Relaxed surfaces of InSeO5H (P21/c)

Miller indices refer to the conventional cell with roughly a = 6.9 Å, b = 7.5 Å, c = 7.8 Å, beta = 86.5°. A slab's termination, or an adsorbate's site, needn't be the most stable one. Unless it was free, the lattice is the bulk crystal's, which may come from another functional.

A (100) slab (8 H, 8 In, 40 O and 8 Se atoms), relaxed in r2SCAN+rVV10:
64
Lattice="7.4721 0 0 0 7.8143 0 0 0 27.4217" pbc="T T F"
O 2.086 0.902 7.177
O 1.65 4.809 7.177
H 3.994 0.98 7.887
H 7.214 4.887 7.887
O 4.946 0.982 8.124
O 6.262 4.889 8.124
Se 1.109 0.971 8.442
O 0.142 2.33 8.395
Se 2.628 4.878 8.442
O 3.595 6.237 8.395
In 5.617 2.931 8.641
O 3.603 3.524 8.582
In 5.591 6.838 8.641
O 0.133 7.431 8.582
O 2.026 1.039 9.806
O 1.71 4.946 9.806
O 5.919 2.972 10.747
O 5.289 6.879 10.747
H 0.231 2.979 11.592
H 3.505 6.887 11.592
In 1.862 1.009 11.93
O 3.963 1.585 11.91
O 1.137 2.964 11.943
In 1.874 4.916 11.93
O 7.246 5.492 11.91
O 2.599 6.872 11.943
O 7.244 0.412 12.012
Se 4.862 2.943 12.028
O 3.964 4.319 12.012
Se 6.346 6.85 12.028
O 5.838 2.922 13.331
O 5.37 6.829 13.331
O 2.102 1.1 14.091
O 1.634 5.007 14.091
Se 1.126 1.079 15.394
O 3.508 3.61 15.409
Se 2.61 4.986 15.394
O 0.228 7.517 15.409
O 4.873 1.057 15.479
O 0.226 2.437 15.512
In 5.598 3.013 15.492
O 6.335 4.964 15.479
O 3.51 6.344 15.512
In 5.61 6.92 15.492
H 3.967 1.042 15.83
H 7.241 4.949 15.83
O 2.183 1.05 16.675
O 1.553 4.957 16.675
O 5.762 2.983 17.616
O 5.446 6.89 17.616
O 7.339 0.498 18.84
In 1.881 1.091 18.78
O 3.869 4.405 18.84
In 1.855 4.998 18.78
O 3.878 1.692 19.026
Se 4.845 3.051 18.979
O 7.331 5.599 19.026
Se 6.364 6.958 18.979
O 1.21 3.039 19.297
O 2.526 6.947 19.297
H 0.258 3.042 19.534
H 3.478 6.949 19.534
O 5.822 3.12 20.245
O 5.386 7.027 20.245

A (100) slab (8 H, 8 In, 40 O and 8 Se atoms), relaxed in r2SCAN+rVV10:
64
Lattice="7.4721 0 0 0 7.8143 0 0 0 27.1388" pbc="T T F"
O 5.873 3.035 7.086
O 5.335 6.942 7.086
H 0.252 2.987 7.698
H 3.484 6.894 7.698
O 1.211 2.978 7.917
O 2.525 6.885 7.917
O 3.877 1.625 8.222
O 7.331 5.533 8.222
Se 4.852 2.971 8.319
Se 6.356 6.879 8.319
O 7.32 0.427 8.425
In 1.87 1.026 8.439
O 3.888 4.334 8.425
In 1.867 4.933 8.439
O 5.733 2.895 9.711
O 5.475 6.802 9.711
O 2.108 1.01 10.532
O 1.628 4.917 10.532
In 5.607 2.984 11.82
In 5.601 6.891 11.82
Se 1.131 1.034 11.855
O 0.232 2.402 11.851
O 3.518 3.576 11.914
Se 2.605 4.941 11.855
O 3.504 6.309 11.851
O 0.218 7.483 11.914
O 4.886 1.031 11.964
O 6.322 4.938 11.964
H 3.979 1.021 12.318
H 7.229 4.928 12.318
O 2.182 1.045 13.114
O 1.554 4.952 13.114
O 5.918 2.938 14.025
O 5.29 6.846 14.025
H 0.243 2.962 14.821
H 3.493 6.87 14.821
O 7.254 0.408 15.225
O 1.15 2.953 15.175
O 3.954 4.315 15.225
O 2.586 6.86 15.175
In 1.871 1 15.319
O 3.968 1.582 15.288
Se 4.867 2.949 15.283
In 1.865 4.907 15.319
O 7.24 5.489 15.288
Se 6.341 6.856 15.283
O 5.844 2.974 16.606
O 5.364 6.881 16.606
O 1.997 1.088 17.427
O 1.739 4.996 17.427
In 5.606 2.958 18.7
O 3.584 3.557 18.714
In 5.603 6.865 18.7
O 0.152 7.464 18.714
Se 1.116 1.012 18.819
Se 2.62 4.919 18.819
O 0.141 2.358 18.917
O 3.595 6.265 18.917
O 4.947 1.006 19.221
O 6.261 4.913 19.221
H 3.988 0.996 19.441
H 7.22 4.903 19.441
O 2.137 0.949 20.053
O 1.599 4.856 20.053

A (001) slab (8 H, 8 In, 40 O and 8 Se atoms), relaxed in r2SCAN+rVV10 with the first 34 atoms held:
64
Lattice="6.91 0 0 0 7.4721 0 0 0 31.8301" pbc="T T F"
O 1.735 7.247 11.609
O 5.24 3.511 12.407
O 1.639 2.588 12.939
H 1.347 3.511 12.936
O 0.548 5.303 12.979
O 3.124 5.434 13.004
In 5.274 5.572 13.02
Se 1.794 6.359 12.971
O 5.279 0.178 13.615
O 1.717 7.294 14.308
In 1.723 1.9 14.903
O 3.873 2.038 14.919
O 6.448 2.169 14.944
Se 5.203 1.114 14.952
H 5.65 3.961 14.987
O 5.358 4.884 14.984
O 1.757 3.962 15.516
O 5.261 0.225 16.314
H 1.368 0.225 16.843
O 1.66 1.148 16.846
Se 1.815 4.85 16.878
In 5.295 5.636 16.927
O 3.145 5.774 16.911
O 0.57 5.905 16.886
O 5.301 3.558 17.522
O 1.739 3.914 18.215
O 3.894 1.698 18.826
In 1.744 1.836 18.81
O 6.47 1.567 18.851
Se 5.224 2.622 18.859
O 5.379 6.324 18.891
H 5.671 7.247 18.894
O 1.778 7.247 19.423
O 5.283 3.511 20.221
H 6.109 6.959 7.463
O 5.252 6.906 7.9
O 0.427 4.81 8.476
O 3.076 4.874 8.459
O 1.782 2.437 8.908
Se 1.772 4.113 9.108
In 5.193 5.317 9.066
O 5.097 3.322 9.68
O 1.792 4.154 10.762
H 5.582 7.086 10.918
O 6.479 1.499 11.047
In 1.747 1.873 11.014
O 5.327 6.152 11.001
Se 5.177 2.51 11.106
O 3.88 1.508 11.193
O 3.138 5.244 20.637
Se 1.841 6.246 20.724
O 1.691 2.416 20.829
O 0.539 5.236 20.783
In 5.271 5.609 20.816
H 1.436 3.35 20.913
O 5.226 0.418 21.068
O 1.921 7.059 22.15
Se 5.246 0.377 22.722
In 1.825 1.581 22.764
O 5.236 6.173 22.922
O 3.942 1.138 23.371
O 6.591 1.074 23.354
O 1.765 3.17 23.93
H 0.909 3.223 24.367

A (100) slab (12 H, 12 In, 60 O and 12 Se atoms), relaxed in r2SCAN+rVV10 with the first 36 atoms held:
96
Lattice="7.4721 0 0 0 7.8143 0 0 0 34.0486" pbc="T T F"
O 2.169 1.018 13.059
O 1.567 4.925 13.059
O 5.905 2.965 14.08
O 5.303 6.872 14.08
H 0.225 2.927 14.879
H 3.511 6.834 14.879
O 7.294 0.394 15.242
In 1.9 0.989 15.244
O 1.148 2.931 15.171
O 3.914 4.301 15.242
In 1.836 4.896 15.244
O 2.588 6.839 15.171
O 3.962 1.602 15.274
Se 4.85 2.964 15.325
O 7.247 5.51 15.274
Se 6.359 6.871 15.325
O 5.774 3.005 16.655
O 5.434 6.912 16.655
O 2.038 1.017 17.393
O 1.698 4.924 17.393
Se 1.114 1.058 18.723
Se 2.622 4.965 18.723
O 0.225 2.419 18.774
In 5.636 3.033 18.805
O 3.558 3.627 18.807
O 3.511 6.326 18.774
In 5.572 6.94 18.805
O 0.178 7.535 18.807
O 4.884 1.09 18.878
O 6.324 4.997 18.878
H 3.961 1.095 19.17
H 7.247 5.002 19.17
O 2.169 1.056 19.969
O 1.567 4.964 19.969
O 5.905 3.003 20.99
O 5.303 6.911 20.99
O 5.887 3.045 7.11
O 5.321 6.952 7.11
H 0.246 3.004 7.669
H 3.49 6.911 7.669
O 1.21 2.991 7.875
O 2.526 6.898 7.875
O 3.875 1.639 8.212
O 7.333 5.546 8.212
Se 4.856 2.98 8.336
Se 6.352 6.887 8.336
O 7.316 0.438 8.429
In 1.865 1.037 8.393
O 3.893 4.345 8.429
In 1.871 4.944 8.393
O 5.717 2.895 9.738
O 5.491 6.802 9.738
O 2.097 1.025 10.488
O 1.639 4.932 10.488
Se 1.117 1.028 11.805
O 0.224 2.397 11.838
Se 2.619 4.935 11.805
O 3.512 6.304 11.838
In 5.608 2.981 11.861
O 3.522 3.565 11.858
In 5.6 6.888 11.861
O 0.214 7.472 11.858
O 4.887 1.028 11.994
O 6.321 4.936 11.994
H 3.969 1.02 12.319
H 7.239 4.927 12.319
H 0.233 3.002 21.73
H 3.503 6.909 21.73
O 1.151 2.993 22.054
O 2.585 6.9 22.054
O 7.258 0.457 22.19
In 1.872 1.041 22.188
O 3.96 1.625 22.211
Se 4.853 2.994 22.244
O 3.95 4.364 22.19
In 1.864 4.948 22.188
O 7.248 5.532 22.211
Se 6.355 6.901 22.244
O 5.833 2.997 23.561
O 5.375 6.904 23.561
O 1.981 1.127 24.311
O 1.755 5.034 24.311
O 3.579 3.584 25.619
O 0.157 7.491 25.619
Se 1.12 1.042 25.713
In 5.601 2.985 25.655
Se 2.616 4.949 25.713
In 5.607 6.892 25.655
O 0.139 2.383 25.836
O 3.597 6.29 25.836
O 4.946 1.031 26.174
O 6.262 4.938 26.174
H 3.982 1.018 26.38
H 7.226 4.925 26.38
O 2.151 0.977 26.939
O 1.585 4.884 26.939

A (100) slab (12 H, 12 In, 60 O and 12 Se atoms), relaxed in r2SCAN+rVV10 with the first 36 atoms held:
96
Lattice="7.4721 0 0 0 7.8143 0 0 0 34.3315" pbc="T T F"
O 5.774 3.005 13.342
O 5.434 6.912 13.342
O 2.038 1.017 14.08
O 1.698 4.924 14.08
Se 1.114 1.058 15.41
Se 2.622 4.965 15.41
O 0.225 2.419 15.461
In 5.636 3.033 15.491
O 3.558 3.627 15.494
O 3.511 6.326 15.461
In 5.572 6.94 15.491
O 0.178 7.535 15.494
O 4.884 1.09 15.565
O 6.324 4.997 15.565
H 3.961 1.095 15.857
H 7.247 5.002 15.857
O 2.169 1.056 16.655
O 1.567 4.964 16.655
O 5.905 3.003 17.676
O 5.303 6.911 17.676
H 0.225 2.965 18.475
H 3.511 6.872 18.475
O 7.294 0.433 18.838
In 1.9 1.027 18.84
O 1.148 2.97 18.767
O 3.914 4.34 18.838
In 1.836 4.934 18.84
O 2.588 6.877 18.767
O 3.962 1.641 18.871
Se 4.85 3.002 18.922
O 7.247 5.548 18.871
Se 6.359 6.91 18.922
O 5.774 3.043 20.252
O 5.434 6.95 20.252
O 2.038 1.055 20.99
O 1.698 4.962 20.99
O 2.076 0.911 7.166
O 1.66 4.818 7.166
H 3.994 0.995 7.888
H 7.215 4.902 7.888
O 4.946 0.998 8.124
O 6.262 4.905 8.124
Se 1.109 0.985 8.439
O 0.143 2.345 8.395
Se 2.627 4.892 8.439
O 3.593 6.252 8.395
In 5.62 2.946 8.639
O 3.605 3.54 8.591
In 5.588 6.853 8.639
O 0.131 7.447 8.591
O 2.04 1.057 9.795
O 1.696 4.965 9.795
O 5.93 2.972 10.749
O 5.278 6.879 10.749
H 0.234 2.988 11.568
H 3.502 6.896 11.568
O 7.247 0.45 11.922
In 1.864 1.025 11.921
O 3.957 1.613 11.92
O 1.135 2.979 11.933
O 3.961 4.357 11.922
In 1.872 4.932 11.921
O 7.252 5.52 11.92
O 2.601 6.887 11.933
Se 4.847 2.979 12.007
Se 6.361 6.886 12.007
Se 1.111 1.081 22.324
Se 2.625 4.988 22.324
O 4.871 1.081 22.399
O 0.22 2.447 22.412
In 5.6 3.035 22.411
O 3.511 3.61 22.41
O 6.337 4.988 22.399
O 3.516 6.354 22.412
In 5.608 6.942 22.411
O 0.225 7.517 22.41
H 3.97 1.072 22.763
H 7.238 4.979 22.763
O 2.194 1.088 23.583
O 1.542 4.995 23.583
O 5.776 3.003 24.537
O 5.432 6.91 24.537
O 7.341 0.52 25.741
In 1.884 1.114 25.692
O 3.867 4.427 25.741
In 1.852 5.021 25.692
O 3.879 1.715 25.936
Se 4.845 3.075 25.892
O 7.329 5.622 25.936
Se 6.363 6.982 25.892
O 1.21 3.062 26.208
O 2.526 6.969 26.208
H 0.258 3.065 26.443
H 3.478 6.972 26.443
O 5.812 3.149 27.165
O 5.396 7.056 27.165
